Relaxed structures: amorphous SiO2/HfO2 with an oxide layer of 50% Mg and 50% Pm

Each slab has the added oxide between SiO2 below and HfO2 above. Learned potentials melted, quenched and relaxed it. DFT then relaxed only its middle, for up to 12 steps.

A slab (Hf24Mg4O106Pm4Si24), relaxed in r2SCAN:
162
Lattice="10.5 0 0 0 10.5 0 0 0 29" pbc="T T F"
O 2.996 5.014 5.197
O 5.246 6.572 5.538
O 5.366 3.873 5.598
Si 4.455 5.193 5.9
O 7.318 8.254 6.133
O 0.257 4.085 6.161
O 7.016 1.911 6.337
Si 1.819 4.564 6.265
O 10.146 8.079 6.486
Si 5.887 7.631 6.623
O 3.101 0.407 6.718
O 2.465 3.141 6.786
Si 5.922 2.995 6.858
O 1.563 6.036 6.928
O 4.772 8.794 6.875
Si 8.675 8.676 6.97
O 8.685 10.321 7.019
O 2.119 8.527 7.304
Si 8.118 1.306 7.371
Si 0.922 7.451 7.367
Si 3.167 1.871 7.466
O 9.255 2.443 7.482
Si 3.418 9.474 7.451
O 4.739 2.2 7.614
Si 10.026 3.853 7.615
O 4.248 5.209 7.558
O 6.521 4.073 7.949
O 9.201 5.213 8.015
O 6.17 6.789 7.996
O 8.483 7.932 8.396
Si 5.619 5.339 8.468
O 7.323 1.287 8.785
O 0.644 3.569 8.769
O 2.486 1.594 8.922
Si 9.276 6.598 8.914
O 0.328 7.123 8.861
O 3.622 9.763 9.054
O 2.923 4.155 9.948
O 5.264 5.29 10.02
Mg 3.904 8.252 10.144
Si 1.398 3.693 10.192
Si 7.756 1.016 10.297
O 8.987 10.444 10.277
Si 2.337 1.002 10.428
O 8.742 6.554 10.448
O 2.965 6.647 10.643
O 1.212 10.314 10.714
Si 3.805 5.241 10.77
O 6.403 0.463 10.961
O 1.514 2.308 11.056
O 8.378 2.317 11.091
O 0.546 4.768 11.087
O 3.683 0.645 11.33
Si 10.205 10.191 11.33
O 5.064 7.827 11.549
Si 8.931 7.396 11.821
O 10.016 8.626 11.793
Si 5.175 0.586 12.007
O 3.904 4.958 12.354
O 9.96 0.813 12.523
O 7.592 8.029 12.511
Si 9.107 2.218 12.556
Si 0.164 5.02 12.643
Mg 2.885 6.646 12.624
O 9.522 6.238 12.838
Si 5.955 8.284 12.752
O 5.384 1.913 12.871
O 5.447 9.841 13.037
O 9.894 3.593 13.057
O 1.438 5.516 13.482
O 7.917 2.158 13.649
O 5.682 7.444 14.108
Si 6.317 2.303 14.15
O 3.032 7.577 14.307
O 5.969 3.817 14.482
Pm 3.693 3.971 14.596
O 3.154 1.925 14.745
Mg 1.298 6.941 15.228
Si 4.424 7.365 15.152
Pm 8.644 7.475 15.32
Pm 3.055 10.438 15.433
O 6.326 1.398 15.461
Pm 8.744 3.924 15.457
O 0.287 8.605 15.551
O 10.371 5.608 15.696
O 9.767 1.895 15.794
Mg 8.227 0.473 15.941
O 7.422 5.714 15.93
O 4.42 5.944 15.908
O 7.384 9.146 15.905
O 4.442 8.591 16.183
O 1.682 0.216 17.172
O 1.678 3.779 17.25
O 7.109 3.493 17.252
O 4.495 3.621 17.261
Hf 5.972 5.289 17.292
O 1.778 7.092 17.255
O 4.404 0.373 17.351
O 9.641 0.06 17.452
Hf 0.376 1.98 17.513
O 9.692 3.79 17.547
O 9.485 7.303 17.537
Hf 5.966 9.182 17.51
O 7.037 0.427 17.576
Hf 0.405 8.939 17.614
Hf 0.435 5.454 17.741
O 6.404 7.248 17.717
Hf 5.773 2 17.759
Hf 3.09 3.737 18.808
Hf 3.069 0.228 18.919
O 1.99 1.964 18.998
Hf 8.31 3.678 19.018
O 7.173 5.341 19.047
Hf 3.078 7.183 18.96
Hf 8.126 7.195 19.026
O 1.949 8.97 19.026
Hf 8.405 0.217 19.05
O 4.453 5.596 19.075
O 1.931 5.463 19.218
O 4.476 8.916 19.23
O 7.237 9.037 19.189
O 9.782 1.94 19.311
O 7.171 2.036 19.349
O 4.487 2.008 19.386
O 9.704 5.513 19.421
O 9.773 8.996 19.442
O 8.61 0.247 21.046
O 8.611 3.724 21.047
O 8.624 7.235 21.042
O 3.359 0.247 21.056
O 3.36 3.725 21.055
O 3.373 7.235 21.052
O 0.651 7.234 21.243
O 5.899 7.234 21.239
O 0.64 0.237 21.252
O 5.888 0.237 21.251
O 0.641 3.73 21.253
O 5.889 3.73 21.251
Hf 4.772 1.984 21.542
Hf 10.024 1.983 21.536
Hf 4.784 5.483 21.533
Hf 10.037 5.482 21.529
Hf 4.784 8.985 21.535
Hf 10.037 8.984 21.527
Hf 2.114 0.235 22.643
Hf 7.367 0.236 22.634
Hf 2.116 3.73 22.642
Hf 7.367 3.73 22.635
Hf 2.122 7.232 22.636
Hf 7.374 7.233 22.627
O 3.41 1.986 23.024
O 8.661 1.985 23.015
O 3.418 5.483 23.006
O 8.669 5.482 22.997
O 3.418 8.986 23.007
O 8.669 8.987 22.996
O 0.966 1.983 23.065
O 6.219 1.985 23.064
O 0.977 5.486 23.06
O 6.229 5.488 23.056
O 0.976 8.98 23.058
O 6.23 8.981 23.057

A slab (Hf24Mg4O106Pm4Si24), relaxed in r2SCAN:
162
Lattice="10.5 0 0 0 10.5 0 0 0 29" pbc="T T F"
O 10.183 8.895 5.257
O 0.717 1.18 5.48
O 9.416 6.224 5.528
O 10.373 3.712 5.606
O 7.665 4.291 5.878
O 4.187 0.811 5.975
O 5.076 3.48 6.02
Si 9.2 7.764 6.023
Si 0.645 10.102 5.952
O 7.568 8.087 6.077
O 2.205 9.547 6.108
O 2.51 2.918 6.157
Si 9.216 4.729 6.182
Si 0.905 2.618 6.283
O 4.89 8.663 6.43
Si 3.995 2.358 6.549
Si 6.223 4.49 6.626
O 5.842 6.102 6.587
Si 3.746 9.859 6.649
Si 6.169 7.696 6.886
O 10.27 10.38 7.285
O 9.73 7.758 7.558
O 9.373 4.705 7.812
O 0.59 2.769 7.903
O 4.166 2.169 8.169
O 6.368 3.982 8.153
Si 9.988 9.17 8.299
O 3.679 10.112 8.269
O 6.127 0.39 8.45
O 6.428 7.874 8.509
Si 10.389 3.931 8.825
Si 4.596 0.791 8.931
O 0.977 9.071 8.919
O 8.571 9.499 8.976
O 1.076 4.821 9.404
Si 7.272 10.328 9.573
Si 6.102 4.543 9.667
O 9.5 3.151 9.921
Si 7.105 7.55 9.951
O 4.552 4.573 10.115
O 6.591 6.031 10.096
O 2.101 7.049 10.307
O 7.909 1.062 10.419
Si 1.483 8.545 10.388
O 4.419 0.863 10.516
O 6.891 3.478 10.558
O 8.582 7.383 10.587
O 6.643 9.09 10.596
Si 1.448 5.633 10.741
Si 8.222 2.656 10.828
O 2.589 9.548 10.903
O 0.209 8.527 11.429
O 0.066 5.894 11.523
Si 3.396 0.243 11.642
Si 4.152 4.675 11.699
O 2.461 4.763 11.661
Si 9.686 7.256 11.796
O 2.28 1.287 12.166
O 8.735 2.757 12.322
O 4.652 6.044 12.422
Pm 10.411 1.15 12.626
O 4.433 3.389 12.551
Mg 6.006 9.203 12.751
O 4.244 10.1 12.848
Mg 2.637 3.017 13.015
O 9.165 7.079 13.268
O 7.779 9.8 13.302
O 6.81 4.92 13.501
Si 5.684 6.028 13.72
O 0.743 3.058 13.797
O 6.247 7.55 13.806
O 0.668 10.262 14.105
Pm 8.774 4.45 14.255
Si 7.732 0.355 14.519
O 9.046 1.35 14.519
O 6.408 1.201 14.563
Mg 8.041 7.859 14.653
Pm 2.917 10.179 14.888
O 3.028 2.888 14.974
O 4.877 5.631 15.138
Si 1.446 3.026 15.308
O 3.989 8.373 15.486
Hf 10.209 0.203 15.827
Pm 5.392 2.693 15.763
O 8.266 6.227 15.84
O 8.209 9.859 15.832
O 0.941 1.721 16.101
O 7.684 3.671 16.113
O 0.976 4.341 16.13
O 4.352 0.689 16.238
O 1.019 9.361 16.498
Hf 4.454 6.927 16.563
Hf 7.818 5.126 17.414
O 2.833 6.329 17.676
O 6.167 6.468 17.708
O 6.357 1.2 17.85
O 6.12 9.026 17.937
O 9.846 0.46 17.957
Hf 1.264 4.867 18.048
O 9.85 5.674 18.022
Mg 7.829 10.096 17.976
Hf 4.651 10.373 18.028
O 2.698 0.942 18.09
O 5.848 3.958 18.105
O 3.119 8.937 18.149
O 3.17 3.842 18.284
Hf 1.335 9.948 18.346
O 8.293 3.208 19.034
Si 4.553 4.335 19.017
O 0.859 3.152 19.085
O 8.402 8.444 19.054
Hf 6.468 7.58 19.396
Hf 9.738 1.874 19.46
Hf 6.526 2.236 19.49
Hf 9.758 7.064 19.51
Hf 2.911 7.403 19.51
O 0.947 8.347 19.476
Hf 2.734 2.161 19.567
O 4.445 5.725 19.828
O 4.564 0.71 19.895
O 1.212 5.873 19.901
O 7.966 6.032 19.893
O 4.664 8.218 19.948
O 1.061 0.748 20.02
O 8.018 0.764 19.957
O 4.638 3.154 20.116
O 2.823 1.821 21.596
O 6.322 1.818 21.596
O 9.829 1.823 21.598
O 2.821 7.07 21.594
O 6.326 7.067 21.592
O 9.833 7.073 21.595
O 2.82 4.543 21.793
O 6.322 4.54 21.789
O 9.823 4.543 21.789
O 2.824 9.793 21.796
O 6.323 9.791 21.79
O 9.825 9.793 21.794
Hf 1.074 0.408 22.082
Hf 4.572 0.407 22.081
Hf 8.072 0.405 22.081
Hf 1.072 5.66 22.078
Hf 4.57 5.655 22.075
Hf 8.072 5.655 22.077
Hf 2.819 3.07 23.181
Hf 6.32 3.069 23.181
Hf 9.823 3.072 23.181
Hf 2.824 8.319 23.181
Hf 6.323 8.317 23.179
Hf 9.826 8.321 23.183
O 4.574 7.022 23.548
O 8.074 7.024 23.548
O 1.073 1.779 23.554
O 4.571 1.774 23.554
O 8.069 1.774 23.552
O 1.069 4.221 23.608
O 4.571 4.215 23.602
O 8.071 4.216 23.604
O 1.073 7.027 23.555
O 1.075 9.469 23.611
O 4.575 9.464 23.606
O 8.071 9.465 23.607

A slab (Hf24Mg4O106Pm4Si24), relaxed in r2SCAN:
162
Lattice="10.5 0 0 0 10.5 0 0 0 29" pbc="T T F"
O 1.71 0.561 5.422
O 2.025 3.406 5.55
O 2.77 6.049 5.812
O 9.518 6.581 5.802
O 8.828 3.955 5.861
O 4.935 7.755 5.925
O 2.35 8.626 5.93
O 10.242 9.147 5.896
Si 1.447 2 6.143
O 10.325 1.927 6.266
Si 1.227 9.735 6.265
O 7.623 1.511 6.371
Si 3.375 7.465 6.38
Si 2.111 4.739 6.526
O 7.717 8.217 6.477
Si 8.882 2.516 6.638
Si 9.522 5.212 6.645
Si 9.323 7.994 6.584
Si 6.15 8.318 6.897
O 0.576 4.932 7.024
O 5.924 9.937 6.989
Si 6.875 0.625 7.537
O 2.175 1.933 7.6
O 3.033 4.495 7.821
O 1.116 10.161 7.855
O 8.635 5.38 8.012
O 3.365 7.484 8.006
O 9.944 7.774 8.09
O 8.842 2.826 8.236
O 5.944 7.46 8.276
O 8.086 10.448 8.382
O 5.98 1.523 8.529
Si 1.67 0.915 8.753
Si 8.258 4.146 8.987
Si 4.543 7.228 9.095
O 6.67 3.954 9.211
Si 3.351 4.469 9.405
O 0.589 1.806 9.571
O 4.228 3.127 9.624
Si 5.759 2.66 9.687
O 4.387 5.735 9.692
Si 9.989 8.001 9.665
O 2.707 0.349 9.875
Si 8.48 0.016 9.963
O 9.754 9.54 10.055
O 9.274 4.016 10.254
O 8.855 7.021 10.343
O 2.12 4.478 10.394
O 4.508 8.191 10.394
Si 9.987 2.533 10.508
O 0.88 7.719 10.453
O 8.766 1.471 10.551
O 7.453 9.889 11.088
O 6.119 2.212 11.172
Si 2.694 0.413 11.499
Si 8.861 6.623 11.906
O 1.226 0.018 12.017
O 0.105 2.809 11.962
Mg 2.129 3.48 12.013
Si 1.098 7.385 12.025
Si 4.057 8.187 11.957
O 3.19 1.792 12.133
O 2.683 7.322 12.176
O 3.761 9.813 12.168
O 10.444 6.199 12.298
O 8.065 5.299 12.358
Si 8 9.532 12.597
O 8.318 7.928 12.698
Pm 5.338 1.192 12.962
O 5.144 7.631 13.003
O 9.357 10.306 13.098
O 3.549 4.949 13.249
Hf 9.686 4.169 13.333
Pm 5.838 5.268 13.302
O 0.615 8.357 13.276
Si 0.443 9.994 13.324
O 6.853 9.916 13.648
O 1.187 4.105 13.711
O 5.609 3.123 14.126
O 8.63 2.916 14.306
Si 2.449 4.825 14.408
O 1.031 0.05 14.716
Mg 6.246 8.295 14.681
O 6.973 6.492 14.835
O 9.453 5.489 14.861
O 4.52 0.923 15.242
O 1.909 6.04 15.329
O 3.012 3.796 15.558
Mg 0.199 6.862 15.566
Hf 4.76 2.864 15.877
Pm 8.335 1.693 16.055
O 6.03 4.525 16.307
Hf 7.941 5.483 16.254
O 6.23 9.301 16.393
O 0.239 8.489 16.645
Hf 1.389 10.19 16.667
Mg 2.382 5.045 17.039
Hf 4.807 10.433 17.04
O 10.203 0.924 17.14
O 3.117 9.142 17.059
O 6.133 1.698 17.154
O 8.431 3.57 17.286
O 2.869 1.185 17.422
O 9.697 6.152 17.389
O 6.82 6.877 17.456
O 3.474 6.515 17.608
O 4.135 3.815 17.864
Hf 5.258 5.566 17.953
O 1.47 3.994 18.367
Hf 10.154 7.847 18.594
O 8.633 9.419 18.733
Hf 3.252 8.056 18.828
O 5.038 9.38 18.849
O 0.969 9.561 18.781
Hf 2.873 2.543 18.885
Hf 6.58 2.723 18.948
Hf 6.85 8.291 18.897
Hf 10.025 0.462 19.049
Pm 9.908 4.344 18.976
O 6.591 4.626 19.051
O 8.408 1.824 19.421
O 1.349 7.022 19.399
O 1.147 1.64 19.544
O 4.806 1.848 19.493
O 4.997 6.992 19.498
O 8.447 6.985 19.526
O 3.105 3.024 21.11
O 6.605 3.031 21.115
O 10.099 3.028 21.104
O 3.114 8.273 21.105
O 6.62 8.279 21.109
O 10.104 8.274 21.1
O 3.112 0.497 21.297
O 6.61 0.501 21.304
O 10.107 0.5 21.294
O 3.11 5.745 21.306
O 10.109 5.746 21.301
O 6.609 5.752 21.312
Hf 1.358 1.613 21.583
Hf 4.86 1.616 21.596
Hf 8.358 1.62 21.589
Hf 1.359 6.859 21.587
Hf 4.86 6.863 21.594
Hf 8.362 6.867 21.591
Hf 3.106 4.274 22.697
Hf 6.607 4.281 22.702
Hf 10.105 4.275 22.693
Hf 3.111 9.526 22.688
Hf 6.615 9.529 22.694
Hf 10.11 9.528 22.684
O 1.361 0.173 23.108
O 4.86 0.173 23.118
O 8.363 0.179 23.116
O 1.35 2.978 23.058
O 4.853 2.982 23.071
O 8.358 2.986 23.067
O 1.357 5.422 23.121
O 4.854 5.425 23.126
O 8.359 5.429 23.122
O 1.359 8.231 23.053
O 4.865 8.232 23.064
O 8.37 8.235 23.066

A slab (Hf24Mg4O106Pm4Si24), relaxed in r2SCAN:
162
Lattice="10.5 0 0 0 10.5 0 0 0 29" pbc="T T F"
O 8.546 9.016 5.262
O 9.991 1.163 5.459
O 8.214 6.169 5.492
O 1.482 3.083 5.887
O 9.409 3.753 5.905
Si 7.879 7.685 6.026
Si 9.007 10.452 6.014
O 6.736 4.058 6.088
O 7.59 0.715 6.23
Si 10.462 2.546 6.248
O 2.165 5.665 6.171
O 6.249 7.796 6.181
Si 8.198 4.75 6.335
O 4.088 3.887 6.508
O 3.49 7.952 6.474
Si 2.477 4.132 6.655
O 5.176 10.099 6.697
Si 4.969 8.501 6.919
Si 5.566 3.624 7.136
Si 2.273 7.023 7.069
O 0.841 7.789 7.118
Si 6.334 0.602 7.249
O 9.816 9.944 7.339
O 5.664 2.043 7.449
O 8.616 7.689 7.463
O 10.492 2.224 7.831
Si 10.016 8.405 7.84
O 8.33 4.993 7.951
O 2.137 4.033 8.24
O 5.89 4.426 8.535
O 4.992 8.235 8.508
O 6.987 0.029 8.614
O 2.608 6.528 8.594
Si 7.31 4.896 9.216
Si 10.417 1.648 9.315
Si 2.008 5.215 9.354
O 10.417 8.481 9.401
O 0.924 0.434 9.613
O 8.901 1.311 9.621
O 0.418 5.369 9.732
O 2.571 9.016 9.736
Si 4.157 8.574 9.898
Si 7.414 0.827 9.966
O 8.458 4.049 10.1
Si 1.045 9.408 10.124
O 6.312 1.896 10.339
O 0.358 2.847 10.297
O 6.916 5.995 10.341
Si 10.032 4.225 10.476
O 2.865 5.007 10.696
O 4.943 9.755 10.666
Mg 4.645 1.184 10.817
O 4.163 7.316 10.9
O 7.719 10.38 11.316
Si 3.665 6.003 11.739
O 0.629 9.29 11.693
Si 6.558 5.965 11.973
O 10.005 4.435 12.09
O 5.072 5.289 12.127
O 3.468 1.255 12.241
O 8.306 2.282 12.416
Mg 5.713 9.052 12.405
O 6.689 7.412 12.626
Si 8.027 0.71 12.685
Si 8.701 3.801 12.843
O 7.508 4.868 12.768
O 2.771 6.372 13.009
Si 0.312 9.717 13.216
O 9.454 0.166 13.419
Si 3.269 0.254 13.435
O 3.959 9.271 13.398
O 1.636 0.021 13.718
O 6.806 0.404 13.665
O 0.121 8.463 14.232
O 9.274 3.628 14.352
Pm 2.433 7.867 14.676
O 3.937 0.899 14.818
Pm 1.129 4.073 15.223
Mg 5.883 0.829 15.35
Pm 8.796 7.562 15.754
Pm 8.923 0.933 15.928
O 1.988 6.021 15.855
O 2.147 2.12 16.098
O 7.167 2.433 16.072
Hf 8.42 4.235 16.148
O 7.262 5.843 16.096
O 7.336 9.604 16.066
O 2.453 9.786 16.219
Si 3.15 0.798 16.342
O 9.999 5.536 16.271
O 10.095 2.942 16.667
O 4.718 0.902 17.139
O 10.486 7.956 17.418
O 10.371 0.486 17.623
O 1.97 4.206 17.828
O 5.203 4.238 17.836
Hf 1.199 6.157 17.79
O 5.345 7.653 17.803
O 2.496 7.739 17.913
O 7.887 7.684 17.86
O 7.621 0.744 17.964
Hf 6.621 9.298 18.007
O 2.415 0.762 18.053
Hf 1.079 2.364 18.067
O 7.8 4.153 18.087
Hf 1.27 9.435 18.12
Hf 6.471 2.557 18.198
Hf 6.439 5.926 18.187
O 10.184 5.916 19.157
Hf 3.676 4.253 19.317
O 5.009 9.61 19.319
Hf 9.056 0.699 19.438
O 10.13 2.441 19.421
Hf 9.17 7.642 19.428
Hf 3.897 7.708 19.363
Hf 3.85 0.733 19.463
O 4.926 2.408 19.514
Mg 9.113 4.225 19.594
O 4.917 5.939 19.622
O 10.27 9.412 19.605
O 2.426 5.959 19.716
O 2.401 2.53 19.816
O 7.626 6.117 19.849
O 2.48 9.448 19.835
O 7.698 9.405 19.784
O 7.585 2.311 19.886
O 3.571 0.703 21.486
O 8.823 0.705 21.495
O 3.57 4.207 21.488
O 8.82 4.208 21.495
O 3.572 7.706 21.487
O 8.823 7.704 21.494
O 1.043 0.71 21.686
O 6.295 0.712 21.686
O 1.042 4.21 21.683
O 6.295 4.212 21.686
O 1.044 7.709 21.685
O 6.296 7.712 21.688
Hf 2.158 2.461 21.971
Hf 7.409 2.461 21.978
Hf 2.159 5.96 21.971
Hf 7.41 5.961 21.98
Hf 2.159 9.46 21.972
Hf 7.411 9.461 21.979
Hf 4.822 0.709 23.072
Hf 10.075 0.71 23.078
Hf 4.823 4.21 23.072
Hf 10.075 4.209 23.077
Hf 4.823 7.71 23.073
Hf 10.075 7.709 23.077
O 3.528 2.458 23.442
O 3.53 5.961 23.443
O 3.529 9.458 23.445
O 0.721 2.461 23.499
O 5.969 2.46 23.5
O 8.779 2.461 23.451
O 0.723 5.959 23.498
O 5.97 5.96 23.5
O 8.78 5.961 23.453
O 0.722 9.461 23.498
O 5.969 9.462 23.499
O 8.781 9.457 23.452

A slab (Hf24Mg4O106Pm4Si24), relaxed in r2SCAN:
162
Lattice="10.5 0 0 0 10.5 0 0 0 29" pbc="T T F"
O 1.194 2.421 5.442
O 9.444 0.815 5.801
O 1.853 4.984 5.824
O 3.773 2.955 5.867
O 1.628 7.661 5.919
O 3.962 6.274 6.145
O 5.391 8.342 6.075
O 7.312 9.922 6.1
O 5.031 0.62 6.215
Si 2.246 3.444 6.159
O 1.341 10.381 6.22
Si 0.433 1.247 6.263
O 9.752 8.802 6.39
Si 2.404 6.354 6.514
O 6.418 5.698 6.646
Si 0.856 8.887 6.658
Si 5.823 9.786 6.689
Si 8.786 10.09 6.653
Si 4.861 2.137 6.774
O 6.269 3.005 6.786
Si 5.295 6.881 6.789
Si 6.443 4.4 7.638
O 0.125 1.775 7.767
O 2.088 3.343 7.758
O 2.34 6.485 8.143
O 4.353 1.982 8.325
O 1.108 8.76 8.255
O 5.719 9.681 8.318
O 8.699 10.322 8.268
O 5.27 7.155 8.391
O 5.158 4.375 8.634
Si 0.986 2.712 8.747
O 7.704 4.504 8.669
Si 1.553 7.498 9.157
Si 5.941 8.342 9.246
O 0.121 3.906 9.394
Si 4.826 3.024 9.459
O 7.522 8.208 9.477
Si 8.98 4.335 9.746
Si 8.536 9.518 9.715
O 1.424 1.83 10.051
O 2.705 8.283 10.062
O 6.13 2.477 10.191
O 0.764 6.638 10.193
O 3.563 0.319 10.401
O 9.792 8.974 10.508
O 3.647 3.024 10.578
O 8.56 3.018 10.695
O 8.903 5.58 10.698
O 5.197 8.657 10.656
O 7.709 10.489 10.744
Si 3.658 9.258 10.815
Si 2.829 1.664 10.87
Si 7.067 2.914 11.428
Pm 9.94 7.112 11.818
O 6.47 4.278 12.041
Pm 10.344 2.149 12.263
Si 7.765 0.236 12.367
O 2.318 1.608 12.397
O 3.645 9.264 12.419
O 7.099 1.725 12.5
Mg 5.553 8.506 12.745
O 9.313 0.283 12.866
O 5.578 6.671 13.08
O 6.926 9.694 13.235
Si 6.415 5.326 13.29
O 9.064 3.428 13.39
O 8.007 5.875 13.484
O 2.482 7.489 13.832
O 0.077 5.597 13.85
Si 3.131 8.947 13.984
Si 2.244 1.295 14.062
Si 9.179 4.8 14.142
O 2.096 10.165 14.241
O 0.741 1.778 14.341
O 5.727 4.674 14.605
O 4.611 8.958 14.656
O 3.473 1.875 14.836
O 10.166 8.029 14.972
Hf 1.243 6.766 15.313
Mg 6.466 9.934 15.297
Pm 9.974 10.394 15.283
Mg 4.28 3.545 15.395
Mg 8.554 6.981 15.425
Pm 4.776 6.727 15.534
O 7.874 0.841 15.592
O 2.97 5.186 15.637
O 8.693 4.97 15.66
O 7.128 8.16 15.822
O 2.302 8.184 16.315
O 0.904 0.242 17.1
O 0.848 6.024 17.149
O 3.801 3.076 17.271
O 6.487 3.064 17.327
O 6.118 6.128 17.291
O 8.994 3.004 17.411
O 8.973 9.979 17.399
O 6.293 10.109 17.398
O 1.292 3.08 17.501
O 8.734 6.688 17.482
Hf 7.788 1.363 17.563
Hf 7.836 4.717 17.613
Hf 2.51 1.382 17.718
Hf 2.523 4.759 17.694
O 3.51 6.726 17.71
O 3.402 9.952 17.66
Hf 7.751 8.435 17.805
Si 2.843 8.342 17.933
Hf 10.375 3.048 18.93
Hf 5.224 3.066 18.913
Hf 10.359 6.54 18.884
O 1.478 8.315 18.942
Hf 10.465 10.121 18.857
Hf 5.116 6.471 19.016
Hf 5.065 10.134 18.987
O 9.306 1.266 19.128
O 4.029 1.387 19.137
O 9.276 4.817 19.099
O 4.023 4.74 19.158
O 4.056 8.337 19.23
O 9.409 8.35 19.218
O 1.38 1.27 19.403
O 6.57 1.322 19.351
O 6.607 4.77 19.39
O 1.314 4.891 19.403
O 6.552 8.233 19.374
O 0.231 3.058 21.041
O 5.481 3.056 21.043
O 0.229 6.56 21.04
O 5.479 6.559 21.042
O 0.23 10.06 21.04
O 5.479 10.057 21.041
O 2.759 3.051 21.238
O 8.008 3.052 21.238
O 2.758 6.549 21.237
O 8.008 6.55 21.239
O 2.758 10.051 21.237
O 8.008 10.051 21.237
Hf 1.645 1.301 21.526
Hf 6.895 1.3 21.525
Hf 1.645 4.801 21.526
Hf 6.895 4.802 21.527
Hf 1.646 8.301 21.524
Hf 6.895 8.301 21.526
Hf 4.231 3.05 22.628
Hf 9.482 3.051 22.627
Hf 4.23 6.55 22.627
Hf 9.482 6.551 22.625
Hf 4.231 10.049 22.625
Hf 9.481 10.051 22.626
O 0.277 1.306 22.999
O 5.527 1.302 22.998
O 0.277 4.806 22.996
O 5.526 4.805 22.998
O 0.277 8.306 22.996
O 3.086 8.299 23.05
O 5.526 8.305 22.999
O 3.086 1.3 23.052
O 8.336 1.301 23.05
O 3.085 4.799 23.052
O 8.336 4.801 23.054
O 8.336 8.301 23.051

A slab (Hf24Mg4O106Pm4Si24), relaxed in r2SCAN:
162
Lattice="10.5 0 0 0 10.5 0 0 0 29" pbc="T T F"
O 4.05 3.231 5.384
O 6.595 4.036 5.456
O 1.349 4.02 5.636
O 7.47 6.649 5.647
O 6.12 1.372 5.793
O 5.039 7.69 5.802
O 3.249 5.728 5.867
Si 5.555 2.891 5.968
O 6.96 9.418 6.003
Si 2.902 4.169 6.116
O 9.084 4.483 6.055
Si 7.578 5.099 6.221
Si 6.583 7.89 6.283
O 8.576 0.774 6.475
Si 0.034 3.964 6.621
Si 3.808 7.034 6.631
Si 7.029 0.372 6.729
O 2.605 8.134 6.74
O 0.008 2.388 7.008
O 0.534 10.145 6.973
Si 9.966 0.881 7.285
O 5.448 2.96 7.575
Si 1.488 8.949 7.626
O 2.979 3.756 7.708
O 0.316 5.029 7.812
O 6.995 5.216 7.756
O 6.71 7.757 7.907
O 4.504 6.445 8.005
O 0.514 7.755 8.182
O 6.599 0.377 8.354
Si 4.164 3.02 8.532
Si 6.077 6.374 8.474
O 2.411 9.719 8.712
O 9.461 0.794 8.815
Si 0.559 6.25 8.823
O 3.743 1.508 8.94
O 9.518 6.254 9.546
Si 3.064 0.282 9.695
O 0.688 2.848 9.679
Si 6.013 0.498 9.878
O 4.391 3.836 9.915
O 1.491 5.535 9.937
O 6.699 6.303 9.977
Si 0.055 1.391 10.069
O 6.093 2.052 10.341
O 4.515 10.239 10.28
Si 8.251 6.682 10.44
O 1.62 0.61 10.499
Si 1.042 4.116 10.695
O 8.423 8.246 10.718
O 7.039 10.291 10.833
Si 5.226 3.167 11.17
O 10.062 4.183 11.437
O 9.914 1.271 11.527
O 2.079 3.806 11.845
Si 7.45 9.056 11.753
O 8.302 6.028 11.971
O 5.92 4.244 12.088
O 4.276 2.221 12.161
O 6.18 8.146 12.189
O 0.396 6.364 12.516
O 3.156 6.963 12.494
Si 9.659 5.322 12.562
Mg 4.276 8.582 12.758
Pm 0.992 10.441 12.851
O 3.43 10.38 12.943
Mg 9.664 2.626 13.034
O 8.386 9.585 12.967
Si 4.574 1 13.219
Si 1.775 6.865 13.289
O 6.077 0.493 13.397
Pm 6.006 6.097 13.374
O 9.286 4.414 13.814
O 1.357 8.366 13.766
Pm 2.651 3.616 13.945
O 0.846 1.862 13.958
O 1.789 5.758 14.549
O 4.879 8.07 14.525
Hf 7.794 0.036 14.628
O 4.158 1.8 14.639
O 4.436 5.056 14.699
O 8.667 1.978 14.8
O 10.122 10.215 14.934
Mg 0.186 8.41 15.286
O 9.852 6.749 15.428
O 7.264 5.606 15.534
O 7.425 8.905 15.618
Mg 7.866 3.603 15.7
Hf 10.462 1.443 15.885
O 6.14 0.595 15.99
Si 5.15 1.859 15.967
O 1.236 3.313 16.042
O 5.877 3.292 16.05
Hf 5.482 8.864 16.136
Si 8.629 6.127 16.252
Hf 1.04 5.525 16.445
Hf 4.862 5.154 16.607
O 9.534 4.729 16.665
O 1.513 7.661 16.683
O 1.495 0.682 17.073
O 5.25 7.084 17.089
O 3.882 9.777 17.056
O 8.928 0.692 17.199
O 4.14 1.817 17.22
O 2.971 4.679 17.238
O 8.377 7.041 17.578
Hf 2.31 2.631 17.784
O 7.796 3.557 17.764
Hf 2.029 9.263 17.765
O 6.154 9.552 18.43
O 0.378 5.72 18.511
O 0.547 2.784 18.583
O 5.56 4.977 18.624
Hf 4.485 0.301 18.836
Hf 7.868 0.296 18.761
Hf 9.552 3.973 18.764
O 0.482 8.878 18.921
O 6.12 1.543 19.027
Pm 6.418 7.23 19.044
Hf 9.839 7.382 19.065
Hf 6.592 3.445 19.286
O 3.231 9.242 19.444
O 3.193 1.856 19.486
O 8.357 8.873 19.536
O 8.464 2.168 19.614
O 8.301 5.476 19.617
O 4.618 0.249 21.164
O 9.867 0.249 21.158
O 4.615 3.745 21.165
O 9.865 3.746 21.16
O 4.613 7.243 21.159
O 9.863 7.245 21.153
O 2.082 7.246 21.348
O 7.333 7.245 21.347
O 2.088 0.248 21.358
O 7.335 0.244 21.355
O 2.085 3.746 21.359
O 7.334 3.743 21.358
Hf 3.202 1.998 21.649
Hf 8.451 1.995 21.642
Hf 3.199 5.497 21.643
Hf 8.449 5.495 21.637
Hf 3.199 8.995 21.64
Hf 8.449 8.995 21.635
Hf 0.613 0.245 22.745
Hf 5.864 0.242 22.749
Hf 0.61 3.746 22.748
Hf 0.61 7.245 22.74
Hf 5.862 7.243 22.743
Hf 5.863 3.744 22.75
O 4.565 1.998 23.129
O 9.813 1.998 23.12
O 4.563 5.498 23.12
O 9.812 5.501 23.116
O 4.565 8.994 23.115
O 9.814 8.996 23.11
O 1.756 1.996 23.172
O 7.008 1.992 23.169
O 1.755 5.498 23.166
O 7.007 5.496 23.164
O 1.757 8.992 23.165
O 7.008 8.991 23.165
